Relaxed structures: Y5NiPb3

One point defect at a time was put into Y5NiPb3: Ni vacancy; Pb-on-Y antisite (8-fold site); Pb vacancy. The perfect cell has 36 atoms. Its lattice was held, and the atoms relaxed.

A neutral Ni vacancy in Y5NiPb3 (P63/mcm), 36-atom cell, relaxed in r2SCAN:
{"group": "P-31m", "cell": {"a": 9.119, "c": 13.482}, "sites": [["Ni", "1b", 0, 0, 0.5], ["Ni", "2e", 0, 0, 0.2566], ["Pb", "6k", 0, 0.3973, 0.8769], ["Pb", "6k", 0, 0.3983, 0.3742], ["Y", "2c", "1/3", "2/3", 0], ["Y", "2d", "1/3", "2/3", 0.5], ["Y", "4h", "1/3", "2/3", 0.2501], ["Y", "6k", 0, 0.2354, 0.1255], ["Y", "6k", 0, 0.2399, 0.6249]]}

A neutral Ni vacancy in Y5NiPb3 (P63/mcm), 36-atom cell, relaxed in PBEsol:
{"group": "P-31m", "cell": {"a": 9.057, "c": 13.198}, "sites": [["Ni", "1b", 0, 0, 0.5], ["Ni", "2e", 0, 0, 0.2573], ["Pb", "6k", 0, 0.397, 0.8767], ["Pb", "6k", 0, 0.3974, 0.3742], ["Y", "2c", "1/3", "2/3", 0], ["Y", "2d", "1/3", "2/3", 0.5], ["Y", "4h", "1/3", "2/3", 0.25], ["Y", "6k", 0, 0.2367, 0.125], ["Y", "6k", 0, 0.2421, 0.6248]]}

A neutral Ni vacancy in Y5NiPb3 (P63/mcm), 36-atom cell, relaxed in r2SCAN+rVV10:
{"group": "P-31m", "cell": {"a": 9.09, "c": 13.381}, "sites": [["Ni", "1b", 0, 0, 0.5], ["Ni", "2e", 0, 0, 0.2576], ["Pb", "6k", 0, 0.3971, 0.8768], ["Pb", "6k", 0, 0.3976, 0.3742], ["Y", "2c", "1/3", "2/3", 0], ["Y", "2d", "1/3", "2/3", 0.5], ["Y", "4h", "1/3", "2/3", 0.2501], ["Y", "6k", 0, 0.2358, 0.1253], ["Y", "6k", 0, 0.2412, 0.6247]]}

A neutral Pb-on-Y antisite (8-fold site) in Y5NiPb3 (P63/mcm), 36-atom cell, relaxed in r2SCAN:
{"group": "P312", "cell": {"a": 9.119, "c": 13.482}, "sites": [["Ni", "1a", 0, 0, 0], ["Ni", "1b", 0, 0, 0.5], ["Ni", "2g", 0, 0, 0.2457], ["Pb", "1c", "1/3", "2/3", 0], ["Pb", "6l", 0.0021, 0.4007, 0.3751], ["Pb", "6l", 0.4005, 0.0087, 0.8712], ["Y", "1d", "1/3", "2/3", 0.5], ["Y", "1e", "2/3", "1/3", 0], ["Y", "1f", "2/3", "1/3", 0.5], ["Y", "2h", "1/3", "2/3", 0.2402], ["Y", "2i", "2/3", "1/3", 0.2527], ["Y", "6l", 0.0005, 0.2383, 0.6264], ["Y", "6l", 0.0032, 0.2424, 0.1219]]}

A neutral Pb-on-Y antisite (8-fold site) in Y5NiPb3 (P63/mcm), 36-atom cell, relaxed in PBEsol:
{"group": "P312", "cell": {"a": 9.057, "c": 13.198}, "sites": [["Ni", "1a", 0, 0, 0], ["Ni", "1b", 0, 0, 0.5], ["Ni", "2g", 0, 0, 0.2455], ["Pb", "1c", "1/3", "2/3", 0], ["Pb", "6l", 0.0023, 0.4007, 0.3749], ["Pb", "6l", 0.4003, 0.0088, 0.8715], ["Y", "1d", "1/3", "2/3", 0.5], ["Y", "1e", "2/3", "1/3", 0], ["Y", "1f", "2/3", "1/3", 0.5], ["Y", "2h", "1/3", "2/3", 0.2407], ["Y", "2i", "2/3", "1/3", 0.2529], ["Y", "6l", 0.0006, 0.2392, 0.6263], ["Y", "6l", 0.0036, 0.2438, 0.122]]}

A neutral Pb-on-Y antisite (8-fold site) in Y5NiPb3 (P63/mcm), 36-atom cell, relaxed in r2SCAN+rVV10:
{"group": "P312", "cell": {"a": 9.09, "c": 13.381}, "sites": [["Ni", "1a", 0, 0, 0], ["Ni", "1b", 0, 0, 0.5], ["Ni", "2g", 0, 0, 0.2454], ["Pb", "1c", "1/3", "2/3", 0], ["Pb", "6l", 0.0022, 0.4003, 0.375], ["Pb", "6l", 0.4, 0.0088, 0.8714], ["Y", "1d", "1/3", "2/3", 0.5], ["Y", "1e", "2/3", "1/3", 0], ["Y", "1f", "2/3", "1/3", 0.5], ["Y", "2h", "1/3", "2/3", 0.2402], ["Y", "2i", "2/3", "1/3", 0.2526], ["Y", "6l", 0.0005, 0.239, 0.6264], ["Y", "6l", 0.0034, 0.2434, 0.1218]]}

A neutral Pb vacancy in Y5NiPb3 (P63/mcm), 36-atom cell, relaxed in r2SCAN:
{"group": "Amm2", "cell": {"a": 13.482, "b": 15.795, "c": 9.119}, "sites": [["Ni", "4c", 0.105, 0, 0.9977], ["Ni", "4c", 0.3926, 0, 0.997], ["Pb", "2b", 0.5, 0, 0.3944], ["Pb", "4c", 0.242, 0, 0.5938], ["Pb", "4d", 0, 0.1944, 0.8071], ["Pb", "4e", 0.5, 0.1967, 0.8027], ["Pb", "8f", 0.2503, 0.2004, 0.2019], ["Y", "2a", 0, 0, 0.739], ["Y", "2b", 0.5, 0, 0.7496], ["Y", "4c", 0.256, 0, 0.2294], ["Y", "4d", 0, 0.1191, 0.1351], ["Y", "4e", 0.5, 0.1239, 0.124], ["Y", "8f", 0.1257, 0.1702, 0.4988], ["Y", "8f", 0.2483, 0.1147, 0.8845], ["Y", "8f", 0.3743, 0.1668, 0.501]]}

A neutral Pb vacancy in Y5NiPb3 (P63/mcm), 36-atom cell, relaxed in PBEsol:
{"group": "Amm2", "cell": {"a": 13.198, "b": 15.687, "c": 9.057}, "sites": [["Ni", "4c", 0.1074, 0, 0.0027], ["Ni", "4c", 0.3959, 0, 0.0047], ["Pb", "2a", 0, 0, 0.6064], ["Pb", "4c", 0.2559, 0, 0.4051], ["Pb", "4d", 0, 0.1962, 0.1966], ["Pb", "4e", 0.5, 0.1939, 0.192], ["Pb", "8f", 0.2502, 0.2004, 0.7981], ["Y", "2a", 0, 0, 0.2529], ["Y", "2b", 0.5, 0, 0.2648], ["Y", "4c", 0.2453, 0, 0.7702], ["Y", "4d", 0, 0.1247, 0.8746], ["Y", "4e", 0.5, 0.12, 0.8635], ["Y", "8f", 0.1257, 0.167, 0.4991], ["Y", "8f", 0.2513, 0.1153, 0.1159], ["Y", "8f", 0.3742, 0.1694, 0.5009]]}

A neutral Pb vacancy in Y5NiPb3 (P63/mcm), 36-atom cell, relaxed in r2SCAN+rVV10:
{"group": "Amm2", "cell": {"a": 13.381, "b": 15.744, "c": 9.09}, "sites": [["Ni", "4c", 0.1013, 0, 0.0071], ["Ni", "4c", 0.3936, 0, 0.0023], ["Pb", "2b", 0.5, 0, 0.6063], ["Pb", "4c", 0.2426, 0, 0.4057], ["Pb", "4d", 0, 0.1929, 0.1909], ["Pb", "4e", 0.5, 0.1962, 0.1963], ["Pb", "8f", 0.2503, 0.2002, 0.7977], ["Y", "2a", 0, 0, 0.2717], ["Y", "2b", 0.5, 0, 0.2514], ["Y", "4c", 0.2554, 0, 0.7705], ["Y", "4d", 0, 0.1194, 0.8622], ["Y", "4e", 0.5, 0.1247, 0.8748], ["Y", "8f", 0.1257, 0.1706, 0.5008], ["Y", "8f", 0.2482, 0.1149, 0.1153], ["Y", "8f", 0.3744, 0.1668, 0.4985]]}
